Relaxed structures from a DFT study of Hf on Cu's site at the 1/2⟨110⟩ 60° dislocation in Cu (Fm-3m)

They can include metastable forms and reference structures, such as a clean host or a free molecule. Learned potentials proposed many of the starting structures, and made any amorphous part.

The defect in the dipole's cell (Cu629Hf), relaxed in PBEsol with the first 423 atoms held:
630
Lattice="38.3183 0 -0.6299 1.134 24.7042 0.6525 0 0 7.559" pbc="T T T"
Cu 37.302 9.267 -0.253
Cu 34.447 11.239 -0.177
Cu 31.819 0.883 -0.057
Cu 25.798 4.902 -0.086
Cu 21.376 4.965 -0.121
Cu 16.905 5.121 -0.135
Cu 22.924 6.986 -0.073
Cu 27.272 6.958 -0.053
Cu 31.613 7.018 -0.056
Cu 18.603 7.118 -0.092
Cu 35.933 7.139 -0.117
Cu 33.022 9.123 -0.106
Cu 30.176 11.139 -0.064
Cu 36.321 1.027 0.007
Cu 33.232 2.956 -0.027
Cu 37.722 3.107 0.033
Cu 30.205 4.933 -0.049
Cu 34.618 5.036 -0.019
Cu 24.434 9.028 -0.037
Cu 28.729 9.04 -0.048
Cu 20.152 9.137 -0.045
Cu 1.882 7.311 0.271
Cu 34.638 21.572 0.59
Cu 36.044 23.65 0.636
Cu 2.519 1.179 0.718
Cu 0.779 5.183 0.729
Cu 37.773 19.651 0.664
Cu 39.147 21.733 0.676
Cu 3.948 3.23 0.837
Cu 36.519 17.538 0.844
Cu 7.054 1.239 0.867
Cu 38.01 13.446 0.908
Cu 11.574 1.232 0.953
Cu 8.514 3.272 1.002
Cu 5.376 5.264 1.049
Cu 36.582 11.314 0.997
Cu 35.155 15.408 1.004
Cu 13.071 3.241 1.051
Cu 19.151 5.034 1.129
Cu 14.624 5.216 1.125
Cu 9.965 5.306 1.124
Cu 38.073 7.225 1.056
Cu 35.164 9.186 1.094
Cu 33.741 13.292 1.095
Cu 34.068 0.947 1.237
Cu 31.001 2.902 1.207
Cu 23.59 4.921 1.154
Cu 28.002 4.907 1.194
Cu 32.408 4.977 1.225
Cu 20.756 7.04 1.176
Cu 25.098 6.959 1.198
Cu 29.444 6.98 1.209
Cu 33.777 7.071 1.185
Cu 16.478 7.215 1.163
Cu 8.213 7.37 1.197
Cu 12.332 7.409 1.169
Cu 26.582 9.021 1.222
Cu 22.288 9.067 1.22
Cu 30.876 9.075 1.191
Cu 18.027 9.23 1.212
Cu 13.807 9.441 1.219
Cu 9.595 9.493 1.25
Cu 32.311 11.181 1.15
Cu 35.471 3.026 1.258
Cu 36.843 5.107 1.274
Cu 5.38 9.435 1.33
Cu 6.79 11.538 1.327
Cu 15.279 11.455 1.26
Cu 11.032 11.574 1.276
Cu 8.23 13.638 1.325
Cu 12.496 13.624 1.302
Cu 9.696 15.72 1.333
Cu 13.987 15.659 1.337
Cu 6.839 17.767 1.347
Cu 3.883 19.775 1.335
Cu 2.234 23.81 1.326
Cu 4.005 7.338 1.35
Cu 2.533 11.462 1.442
Cu 3.964 13.57 1.393
Cu 1.111 15.571 1.445
Cu 5.401 15.675 1.358
Cu 2.503 17.683 1.365
Cu 11.186 17.778 1.36
Cu 8.288 19.837 1.367
Cu 12.703 19.811 1.406
Cu 5.296 21.849 1.355
Cu 9.753 21.882 1.421
Cu 6.732 23.905 1.412
Cu 1.119 9.351 1.524
Cu 14.21 21.822 1.469
Cu 11.227 23.913 1.505
Cu 0.26 1.11 1.93
Cu 35.528 19.575 1.856
Cu 36.899 21.653 1.904
Cu 33.785 23.576 1.852
Cu 38.3 23.733 1.927
Cu 1.669 3.186 1.986
Cu 38.663 17.619 2.031
Cu 4.785 1.219 2.052
Cu 9.318 1.248 2.18
Cu 13.827 1.177 2.232
Cu 6.231 3.251 2.2
Cu 3.078 5.236 2.17
Cu 38.716 11.397 2.162
Cu 37.29 15.494 2.156
Cu 34.39 17.446 2.242
Cu 15.343 3.156 2.32
Cu 10.794 3.279 2.294
Cu 37.302 9.267 2.267
Cu 34.447 11.239 2.343
Cu 35.876 13.363 2.262
Cu 25.798 4.902 2.434
Cu 21.376 4.965 2.399
Cu 16.905 5.121 2.384
Cu 7.662 5.286 2.365
Cu 12.299 5.29 2.387
Cu 22.924 6.986 2.447
Cu 18.603 7.118 2.427
Cu 35.933 7.139 2.403
Cu 14.389 7.326 2.424
Cu 10.282 7.41 2.438
Cu 33.022 9.123 2.414
Cu 31.819 0.883 2.463
Cu 36.321 1.027 2.526
Cu 33.232 2.956 2.492
Cu 30.205 4.933 2.47
Cu 34.618 5.036 2.501
Cu 27.272 6.958 2.466
Cu 31.613 7.018 2.463
Cu 6.117 7.343 2.503
Cu 24.434 9.028 2.483
Cu 28.729 9.04 2.472
Cu 20.152 9.137 2.475
Cu 15.915 9.339 2.473
Cu 7.49 9.461 2.54
Cu 11.7 9.499 2.49
Cu 30.176 11.139 2.456
Cu 17.398 11.351 2.517
Cu 13.156 11.537 2.525
Cu 37.722 3.107 2.552
Cu 4.665 11.505 2.634
Cu 8.911 11.566 2.556
Cu 6.098 13.609 2.611
Cu 10.362 13.648 2.569
Cu 14.627 13.561 2.56
Cu 7.548 15.706 2.6
Cu 11.843 15.705 2.593
Cu 4.669 17.732 2.61
Cu 13.359 17.744 2.632
Cu 9.011 17.784 2.611
Cu 1.675 19.72 2.579
Cu 6.086 19.815 2.609
Cu 10.493 19.836 2.647
Cu 3.066 21.799 2.589
Cu 7.524 21.876 2.647
Cu 4.482 23.87 2.623
Cu 3.256 9.406 2.669
Cu 1.828 13.517 2.715
Cu 3.254 15.63 2.651
Cu 11.98 21.866 2.709
Cu 8.982 23.918 2.724
Cu 1.882 7.311 2.79
Cu 13.468 23.881 2.791
Cu 34.638 21.572 3.11
Cu 2.519 1.179 3.238
Cu 0.779 5.183 3.249
Cu 37.773 19.651 3.183
Cu 39.147 21.733 3.195
Cu 36.044 23.65 3.156
Cu 7.054 1.239 3.387
Cu 3.948 3.23 3.357
Cu 38.01 13.446 3.427
Cu 36.519 17.538 3.364
Cu 11.574 1.232 3.472
Cu 8.514 3.272 3.521
Cu 36.582 11.314 3.517
Cu 35.155 15.408 3.524
Cu 13.071 3.241 3.571
Cu 19.151 5.034 3.649
Cu 14.624 5.216 3.644
Cu 5.376 5.264 3.569
Cu 9.965 5.306 3.644
Cu 38.073 7.225 3.576
Cu 35.164 9.186 3.614
Cu 33.741 13.292 3.615
Cu 31.001 2.902 3.727
Cu 23.59 4.921 3.674
Cu 28.002 4.907 3.713
Cu 32.408 4.977 3.744
Cu 20.756 7.04 3.696
Cu 25.098 6.959 3.718
Cu 29.444 6.98 3.729
Cu 33.777 7.071 3.705
Cu 16.478 7.215 3.683
Cu 8.213 7.37 3.717
Cu 12.332 7.409 3.689
Cu 26.582 9.021 3.741
Cu 22.288 9.067 3.739
Cu 30.876 9.075 3.711
Cu 18.027 9.23 3.732
Cu 13.807 9.441 3.739
Cu 32.311 11.181 3.669
Cu 34.068 0.947 3.757
Cu 35.471 3.026 3.777
Cu 36.843 5.107 3.793
Cu 5.38 9.435 3.849
Cu 9.595 9.493 3.769
Cu 6.79 11.538 3.847
Cu 15.279 11.455 3.779
Cu 11.032 11.574 3.796
Cu 8.23 13.638 3.844
Cu 12.496 13.624 3.822
Cu 2.234 23.81 3.846
Cu 4.005 7.338 3.87
Cu 3.964 13.57 3.913
Cu 5.401 15.675 3.878
Cu 9.696 15.72 3.853
Cu 13.987 15.659 3.857
Cu 2.503 17.683 3.885
Cu 6.839 17.767 3.866
Cu 11.186 17.778 3.88
Cu 3.883 19.775 3.854
Cu 8.288 19.837 3.887
Cu 12.703 19.811 3.925
Cu 5.296 21.849 3.875
Cu 9.753 21.882 3.941
Cu 6.732 23.905 3.932
Cu 1.119 9.351 4.043
Cu 2.533 11.462 3.961
Cu 1.111 15.571 3.965
Cu 14.21 21.822 3.989
Cu 11.227 23.913 4.024
Cu 0.26 1.11 4.449
Cu 35.528 19.575 4.376
Cu 36.899 21.653 4.424
Cu 33.785 23.576 4.372
Cu 38.3 23.733 4.447
Cu 1.669 3.186 4.505
Cu 38.663 17.619 4.55
Cu 4.785 1.219 4.571
Cu 9.318 1.248 4.7
Cu 6.231 3.251 4.719
Cu 3.078 5.236 4.69
Cu 38.716 11.397 4.681
Cu 37.29 15.494 4.676
Cu 13.827 1.177 4.751
Cu 15.343 3.156 4.84
Cu 10.794 3.279 4.814
Cu 37.302 9.267 4.786
Cu 35.876 13.363 4.781
Cu 34.39 17.446 4.762
Cu 21.376 4.965 4.919
Cu 16.905 5.121 4.904
Cu 7.662 5.286 4.885
Cu 12.299 5.29 4.907
Cu 18.603 7.118 4.947
Cu 35.933 7.139 4.922
Cu 14.389 7.326 4.943
Cu 33.022 9.123 4.934
Cu 34.447 11.239 4.862
Cu 31.819 0.883 4.982
Cu 36.321 1.027 5.046
Cu 33.232 2.956 5.012
Cu 25.798 4.902 4.953
Cu 30.205 4.933 4.99
Cu 34.618 5.036 5.02
Cu 22.924 6.986 4.966
Cu 27.272 6.958 4.986
Cu 31.613 7.018 4.983
Cu 6.117 7.343 5.022
Cu 10.282 7.41 4.958
Cu 24.434 9.028 5.003
Cu 28.729 9.04 4.992
Cu 20.152 9.137 4.994
Cu 15.915 9.339 4.992
Cu 11.7 9.499 5.01
Cu 30.176 11.139 4.975
Cu 17.398 11.351 5.037
Cu 13.156 11.537 5.045
Cu 37.722 3.107 5.072
Cu 7.49 9.461 5.06
Cu 8.911 11.566 5.076
Cu 6.098 13.609 5.131
Cu 10.362 13.648 5.089
Cu 14.627 13.561 5.08
Cu 7.548 15.706 5.12
Cu 11.843 15.705 5.113
Cu 4.669 17.732 5.129
Cu 9.011 17.784 5.13
Cu 1.675 19.72 5.099
Cu 6.086 19.815 5.129
Cu 3.066 21.799 5.109
Cu 4.482 23.87 5.142
Cu 3.256 9.406 5.188
Cu 4.665 11.505 5.153
Cu 1.828 13.517 5.234
Cu 3.254 15.63 5.17
Cu 13.359 17.744 5.151
Cu 10.493 19.836 5.167
Cu 7.524 21.876 5.167
Cu 11.98 21.866 5.229
Cu 8.982 23.918 5.244
Cu 1.882 7.311 5.31
Cu 13.468 23.881 5.311
Cu 34.638 21.571 5.63
Cu 37.773 19.651 5.703
Cu 39.147 21.733 5.715
Cu 36.044 23.65 5.675
Cu 2.519 1.179 5.758
Cu 0.779 5.183 5.768
Cu 7.054 1.239 5.907
Cu 3.948 3.23 5.877
Cu 38.01 13.446 5.947
Cu 36.519 17.538 5.883
Cu 11.574 1.232 5.992
Cu 8.514 3.272 6.041
Cu 36.582 11.314 6.036
Cu 35.155 15.408 6.043
Cu 13.071 3.241 6.09
Cu 5.376 5.264 6.088
Cu 38.073 7.225 6.096
Cu 35.164 9.186 6.133
Cu 33.741 13.292 6.134
Cu 31.001 2.902 6.247
Cu 23.59 4.921 6.194
Cu 28.002 4.907 6.233
Cu 19.151 5.034 6.168
Cu 14.624 5.216 6.164
Cu 9.965 5.306 6.164
Cu 20.756 7.04 6.215
Cu 25.098 6.959 6.237
Cu 29.444 6.98 6.249
Cu 33.777 7.071 6.224
Cu 16.478 7.215 6.202
Cu 8.213 7.37 6.236
Cu 12.332 7.409 6.209
Cu 30.876 9.075 6.231
Cu 32.311 11.181 6.189
Cu 34.068 0.947 6.277
Cu 35.471 3.026 6.297
Cu 32.408 4.977 6.264
Cu 36.843 5.107 6.313
Cu 26.582 9.021 6.261
Cu 22.288 9.067 6.259
Cu 18.027 9.23 6.251
Cu 13.807 9.441 6.258
Cu 9.595 9.493 6.289
Cu 15.279 11.455 6.299
Cu 11.032 11.574 6.316
Cu 12.496 13.624 6.342
Cu 4.005 7.338 6.389
Cu 5.38 9.435 6.369
Cu 6.79 11.538 6.367
Cu 3.964 13.57 6.433
Cu 8.23 13.638 6.364
Cu 5.401 15.675 6.397
Cu 9.696 15.72 6.373
Cu 13.987 15.659 6.377
Cu 2.503 17.683 6.404
Cu 6.839 17.767 6.386
Cu 11.186 17.778 6.4
Cu 3.883 19.775 6.374
Cu 8.288 19.837 6.406
Cu 12.703 19.811 6.445
Cu 5.296 21.849 6.395
Cu 2.234 23.81 6.365
Cu 2.533 11.462 6.481
Cu 1.111 15.571 6.484
Cu 14.21 21.822 6.509
Cu 9.753 21.882 6.461
Cu 6.732 23.905 6.452
Cu 11.227 23.913 6.544
Cu 1.119 9.351 6.563
Cu 35.528 19.575 6.895
Cu 36.899 21.653 6.944
Cu 33.785 23.576 6.892
Cu 0.26 1.11 6.969
Cu 1.669 3.186 7.025
Cu 38.3 23.733 6.966
Cu 4.785 1.219 7.091
Cu 38.663 17.619 7.07
Cu 9.318 1.248 7.22
Cu 6.231 3.251 7.239
Cu 3.078 5.236 7.209
Cu 38.716 11.397 7.201
Cu 37.29 15.494 7.196
Cu 13.827 1.177 7.271
Cu 10.794 3.279 7.334
Cu 35.876 13.363 7.301
Cu 34.39 17.446 7.281
Cu 15.343 3.156 7.359
Cu 7.662 5.286 7.405
Cu 12.299 5.29 7.426
Cu 6.117 7.343 7.542
Cu 14.389 7.326 7.463
Cu 10.282 7.41 7.478
Cu 15.915 9.339 7.512
Cu 11.7 9.499 7.53
Cu 7.49 9.461 7.58
Cu 17.398 11.351 7.556
Cu 13.156 11.537 7.565
Cu 8.911 11.566 7.595
Cu 10.362 13.648 7.61
Cu 14.627 13.561 7.599
Cu 7.548 15.706 7.64
Cu 11.843 15.705 7.633
Cu 4.669 17.732 7.649
Cu 1.675 19.72 7.619
Cu 6.086 19.815 7.648
Cu 3.066 21.799 7.628
Cu 3.256 9.406 7.708
Cu 4.665 11.505 7.673
Cu 6.098 13.609 7.651
Cu 3.254 15.63 7.69
Cu 13.359 17.744 7.671
Cu 9.011 17.784 7.651
Cu 10.493 19.836 7.686
Cu 7.524 21.876 7.688
Cu 11.98 21.866 7.75
Cu 4.482 23.87 7.662
Cu 1.828 13.517 7.754
Cu 8.982 23.918 7.763
Cu 13.468 23.881 7.83
Cu 18.331 1.002 -0.262
Cu 22.831 0.859 -0.222
Cu 19.849 2.975 -0.183
Cu 27.337 0.845 -0.149
Cu 24.317 2.871 -0.143
Cu 28.778 2.878 -0.081
Cu 31.61 13.242 -0.092
Cu 25.916 11.08 -0.016
Cu 21.642 11.156 -0.005
Cu 23.114 13.164 0.028
Cu 27.364 13.176 -0.006
Cu 28.781 15.285 0.004
Cu 30.166 17.393 0.027
Cu 24.581 15.176 0.06
Cu 25.985 17.328 0.106
Cu 21.897 17.4 0.126
Hf 24.031 19.414 0.164
Cu 28.7 19.463 0.205
Cu 25.596 21.532 0.285
Cu 22.463 23.573 0.333
Cu 33.246 19.514 0.443
Cu 30.1 21.502 0.392
Cu 27.027 23.537 0.401
Cu 31.529 23.534 0.531
Cu 20.583 0.918 1.013
Cu 16.079 1.093 0.985
Cu 25.076 0.827 1.068
Cu 22.087 2.91 1.095
Cu 26.544 2.859 1.146
Cu 17.601 3.063 1.067
Cu 29.574 0.848 1.161
Cu 28.046 11.107 1.226
Cu 29.484 13.208 1.219
Cu 30.895 15.307 1.208
Cu 32.272 17.399 1.161
Cu 23.777 11.092 1.252
Cu 19.515 11.246 1.256
Cu 25.247 13.133 1.276
Cu 20.984 13.255 1.294
Cu 16.752 13.472 1.3
Cu 22.452 15.242 1.332
Cu 26.679 15.245 1.299
Cu 18.245 15.491 1.344
Cu 28.065 17.377 1.342
Cu 23.938 17.174 1.419
Cu 19.796 17.509 1.39
Cu 15.522 17.682 1.382
Cu 17.127 19.689 1.429
Cu 21.594 19.523 1.455
Cu 26.45 19.451 1.453
Cu 30.954 19.482 1.541
Cu 23.199 21.533 1.546
Cu 18.681 21.67 1.491
Cu 15.709 23.819 1.55
Cu 27.832 21.495 1.586
Cu 24.73 23.513 1.623
Cu 20.206 23.644 1.573
Cu 29.264 23.518 1.719
Cu 32.37 21.519 1.757
Cu 22.83 0.851 2.297
Cu 18.331 1.003 2.256
Cu 19.847 2.982 2.333
Cu 27.315 0.821 2.371
Cu 24.317 2.868 2.376
Cu 28.771 2.868 2.439
Cu 31.61 13.242 2.428
Cu 33.021 15.342 2.38
Cu 25.917 11.076 2.502
Cu 21.641 11.156 2.515
Cu 23.113 13.165 2.548
Cu 27.365 13.176 2.515
Cu 28.783 15.287 2.522
Cu 30.161 17.396 2.547
Cu 18.871 13.369 2.558
Cu 24.588 15.157 2.595
Cu 20.355 15.385 2.601
Cu 16.122 15.583 2.601
Cu 25.987 17.341 2.624
Cu 21.883 17.399 2.647
Cu 17.671 17.602 2.649
Cu 23.968 19.404 2.736
Cu 28.692 19.463 2.735
Cu 19.342 19.606 2.702
Cu 14.907 19.759 2.679
Cu 16.439 21.755 2.743
Cu 25.489 21.432 2.79
Cu 20.923 21.586 2.765
Cu 17.953 23.735 2.822
Cu 30.09 21.499 2.913
Cu 26.974 23.481 2.92
Cu 22.453 23.575 2.864
Cu 33.252 19.514 2.961
Cu 31.523 23.532 3.051
Cu 20.573 0.938 3.529
Cu 16.079 1.094 3.506
Cu 25.069 0.816 3.587
Cu 22.088 2.908 3.613
Cu 17.601 3.063 3.587
Cu 29.566 0.841 3.68
Cu 26.542 2.855 3.665
Cu 28.047 11.104 3.745
Cu 29.483 13.21 3.738
Cu 30.894 15.308 3.727
Cu 32.272 17.399 3.678
Cu 23.777 11.095 3.772
Cu 19.515 11.247 3.775
Cu 25.253 13.118 3.797
Cu 20.987 13.261 3.814
Cu 16.752 13.47 3.82
Cu 26.683 15.255 3.817
Cu 22.461 15.263 3.851
Cu 18.244 15.489 3.863
Cu 23.942 17.251 3.894
Cu 28.06 17.382 3.866
Cu 19.796 17.51 3.911
Cu 15.522 17.681 3.902
Cu 17.112 19.688 3.95
Cu 26.368 19.432 3.957
Cu 21.618 19.516 3.951
Cu 23.197 21.488 4.034
Cu 18.674 21.672 4.012
Cu 30.97 19.482 4.059
Cu 27.787 21.465 4.104
Cu 24.716 23.486 4.142
Cu 20.2 23.65 4.093
Cu 15.707 23.819 4.069
Cu 29.244 23.502 4.237
Cu 32.37 21.52 4.276
Cu 22.829 0.855 4.816
Cu 18.331 1.002 4.778
Cu 27.313 0.819 4.889
Cu 24.317 2.87 4.894
Cu 19.848 2.979 4.859
Cu 31.609 13.242 4.947
Cu 33.02 15.342 4.899
Cu 28.771 2.868 4.957
Cu 25.917 11.075 5.026
Cu 21.641 11.156 5.035
Cu 27.366 13.176 5.031
Cu 28.784 15.287 5.043
Cu 23.113 13.168 5.067
Cu 18.871 13.369 5.078
Cu 24.587 15.169 5.084
Cu 20.356 15.386 5.119
Cu 16.122 15.583 5.122
Cu 30.165 17.395 5.064
Cu 25.988 17.337 5.151
Cu 21.882 17.399 5.166
Cu 17.671 17.602 5.168
Cu 23.962 19.388 5.152
Cu 28.702 19.46 5.231
Cu 19.343 19.606 5.206
Cu 14.907 19.759 5.202
Cu 25.475 21.418 5.335
Cu 20.922 21.591 5.272
Cu 16.438 21.755 5.264
Cu 17.953 23.735 5.342
Cu 30.095 21.498 5.428
Cu 26.969 23.477 5.438
Cu 22.446 23.595 5.354
Cu 33.249 19.514 5.483
Cu 31.527 23.532 5.569
Cu 16.08 1.093 6.025
Cu 25.072 0.828 6.104
Cu 20.582 0.92 6.052
Cu 22.087 2.911 6.134
Cu 17.601 3.062 6.106
Cu 29.574 0.847 6.198
Cu 26.544 2.859 6.184
Cu 30.896 15.307 6.247
Cu 32.273 17.399 6.199
Cu 23.778 11.093 6.291
Cu 28.046 11.108 6.265
Cu 19.516 11.246 6.295
Cu 25.247 13.135 6.314
Cu 29.484 13.209 6.258
Cu 20.985 13.257 6.334
Cu 16.752 13.471 6.339
Cu 26.681 15.244 6.335
Cu 22.452 15.245 6.37
Cu 18.245 15.49 6.382
Cu 23.94 17.187 6.374
Cu 28.069 17.376 6.385
Cu 19.795 17.509 6.433
Cu 15.522 17.681 6.421
Cu 21.594 19.527 6.448
Cu 26.465 19.44 6.461
Cu 17.127 19.689 6.47
Cu 23.183 21.559 6.515
Cu 18.68 21.67 6.533
Cu 30.958 19.481 6.578
Cu 27.836 21.489 6.618
Cu 20.205 23.644 6.616
Cu 15.709 23.819 6.589
Cu 24.723 23.516 6.66
Cu 32.371 21.519 6.796
Cu 29.267 23.515 6.754
Cu 33.022 15.342 7.419
Cu 18.868 13.365 7.598
Cu 20.351 15.379 7.639
Cu 16.123 15.583 7.641
Cu 17.67 17.602 7.688
Cu 19.357 19.605 7.734
Cu 14.911 19.76 7.72
Cu 20.944 21.579 7.799
Cu 16.438 21.756 7.783
Cu 17.955 23.734 7.862
